Relaxed structures: amorphous Si50Ba25P25 oxide

A learned potential made each cell by melting and quenching, and DFT then relaxed it at 0 K.

A cell of the glass, with its volume free (Ba8O67P10Si17), relaxed in r2SCAN+rVV10:
102
Lattice="11.5803 0 0 0 11.5803 0 0 0 11.5803" pbc="T T T"
Ba 5.636 8.052 -0.001
O 0.082 2.9 0.27
O 4.095 3.017 0.29
O 8.304 8.246 0.342
O 0.756 9.693 0.575
Si 0.422 11.31 0.615
O 1.801 0.484 0.704
O 1.747 5.178 0.705
O 3.31 9.09 0.709
O 6.309 1.096 0.832
O 9.828 4.345 1.066
O 9.482 1.928 1.312
P 10.646 3.011 1.357
O 10.176 6.751 1.425
Ba 6.227 3.972 1.488
Si 1.966 9.06 1.546
P 8.874 7.694 1.59
O 10.934 11.396 1.825
Si 2.276 6.049 1.886
O 3.962 6.228 1.864
O 8.012 6.35 2.013
O 1.608 7.518 2.024
O 8.23 11.349 2.014
Ba 2.233 2.586 2.073
Si 6.76 0.365 2.218
Si 9.605 0.576 2.242
Si 9.375 5.386 2.297
O 11.229 2.983 2.736
O 5.682 10.879 2.742
O 5.529 7.963 2.782
O 9.071 8.555 2.799
O 1.881 9.905 2.957
P 4.851 6.698 3.116
O 8.397 4.186 3.166
O 6.805 1.595 3.323
O 2.134 5.195 3.345
O 4.597 2.7 3.499
O 5.688 5.517 3.531
O 10.292 5.448 3.703
O 9.694 0.88 3.808
O 3.814 6.89 4.319
Si 5.283 10.701 4.306
P 5.637 2.044 4.357
O 3.96 9.864 4.544
Si 2.354 10.082 4.487
Si 9.18 4.493 4.581
Si 2.586 5.858 4.748
O 2.119 0.068 4.927
O 5.116 0.653 4.905
Ba 10.112 7.804 5.023
Si 10.213 1.627 5.108
O 6.531 10.014 5.061
O 0.232 1.771 5.306
O 9.562 3.083 5.34
O 1.396 6.743 5.349
O 6.255 2.806 5.482
O 1.558 9.16 5.518
O 8.625 5.507 5.659
O 3.114 4.938 6.007
Si 1.293 0.811 6.079
Ba 6.292 6.078 6.103
O 9.661 0.588 6.29
O 7.934 8.45 6.315
P 6.966 9.574 6.515
Si 1.721 7.813 6.596
O 3.353 8.171 6.872
O 0.433 11.388 7.02
O 2.181 1.71 7.098
O 5.671 8.758 7.05
O 0.199 8.099 7.198
O 7.262 10.768 7.337
Si 10.454 11.286 7.421
Si 2.801 5.215 7.619
O 10.107 9.726 7.7
O 3.878 10.51 7.67
Ba 7.52 1.917 7.768
O 1.91 6.517 7.807
P 4.263 9.076 7.768
O 1.981 4.001 8.333
O 6.668 4.618 8.275
O 4.289 5.336 8.326
Si 1.828 2.404 8.516
P 11.152 8.747 8.493
O 10.008 0.486 8.768
O 0.339 1.987 9.001
P 5.474 4.682 9.182
O 4.351 8.523 9.165
O 0.601 9.582 9.176
O 5.011 3.175 9.343
O 10.439 7.692 9.255
O 2.766 1.908 9.714
P 10.687 1.432 9.821
O 7.285 1.019 10.112
O 9.741 2.528 10.076
Ba 2.815 10.542 10.197
O 4.83 0.837 10.471
Si 4.14 2.33 10.474
O 5.625 5.357 10.505
Ba 11.367 5.651 10.735
O 11.167 0.384 10.86
P 6.265 0.373 10.965
O 6.192 10.492 11.161

A cell of the glass, with its volume free (Ba8O67P10Si17), relaxed in r2SCAN+rVV10:
102
Lattice="11.3467 0 0 0 11.3467 0 0 0 11.3467" pbc="T T T"
O 2.834 6.895 0.111
P 1.92 8.054 0.12
O 0.416 7.772 0.196
Si 2.108 0.999 0.362
O 3.288 11.258 0.596
O 4.889 9.456 0.917
Ba 10.1 1.24 1.021
Si 6.426 9.839 0.99
O 8.529 3.601 1.128
Si 9.115 8.958 1.088
Si 10.962 6.532 1.175
O 2.172 9.067 1.274
O 7.498 8.703 1.438
O 2.241 4.349 1.494
O 9.752 7.56 1.628
Si 3.506 9.954 1.701
O 9.651 10.268 1.748
Ba 5.576 5.454 1.751
O 1.559 1.415 1.905
O 6.614 11.086 1.998
O 10.346 5.152 2.073
O 0.93 6.526 2.229
P 9.024 4.406 2.276
Si 1.904 5.345 2.796
O 3.988 1.935 2.896
O 8.058 5.283 3.019
O 3.934 8.702 2.968
O 2.958 10.854 3.041
Si 2.617 1.1 3.098
O 8.012 1.345 3.1
O 9.648 3.238 3.333
O 3.267 5.779 3.468
O 5.973 7.26 3.518
Si 6.949 11.209 3.599
O 5.819 3.641 3.715
P 8.968 2.04 4.041
Si 5.131 2.261 4.042
O 0.954 4.655 4.018
P 5.09 8.424 3.955
O 6.004 9.686 4.069
Ba 8.622 7.65 4.171
O 5.928 0.875 4.355
O 10.107 1.053 4.36
O 1.984 1.509 4.549
O 8.193 10.567 4.486
O 10.682 9.634 4.632
Ba 1.839 8.875 4.679
Si 9.748 10.843 5.098
O 8.254 2.584 5.26
O 4.458 8.097 5.298
O 4.291 2.471 5.453
Ba 4.838 5.351 5.516
Si 0.982 4.615 5.616
Si 2.749 2.218 5.801
O 2.188 3.689 6.14
O 3.449 10.586 6.057
O 10.97 4.015 6.33
O 1.334 6.072 6.304
O 6.872 6.902 6.434
O 9.282 6.233 6.518
O 9.691 11.166 6.629
Si 7.799 2.883 6.816
O 7.384 4.504 6.761
Ba 6.116 9.645 6.95
P 7.915 5.985 7.031
O 2.548 1.316 7.137
P 3.36 11.342 7.345
O 6.752 1.922 7.403
O 9.228 2.778 7.6
O 2.103 8.13 7.631
P 10.649 3.315 7.711
Si 1.776 6.57 7.796
O 4.648 0.265 8.042
O 0.274 2.282 8.077
O 4.362 3.594 8.345
O 3.116 5.748 8.292
O 2.412 10.56 8.343
O 7.861 6.112 8.627
O 8.024 9.764 8.647
Ba 11.091 11.106 8.641
O 4.463 8.779 8.722
O 10.469 4.408 8.8
Si 2.941 9.027 8.782
O 0.677 6.391 8.932
P 4.163 4.871 9.047
O 5.41 5.816 9.026
Ba 5.893 1.695 9.712
P 6.879 5.509 9.736
O 6.995 4.031 9.81
Si 0.064 5.215 9.858
P 8.239 10.198 10.041
O 2.043 8.905 10.148
O 8.9 0.209 10.21
O 1.239 4.216 10.34
O 3.807 4.671 10.563
O 9.09 9.09 10.771
O 6.851 10.319 10.813
O 0.82 0.672 10.864
O 6.946 6.322 10.963
O 10.586 5.718 11.103
O 2.911 2.365 11.2
Si 2.488 3.921 11.304
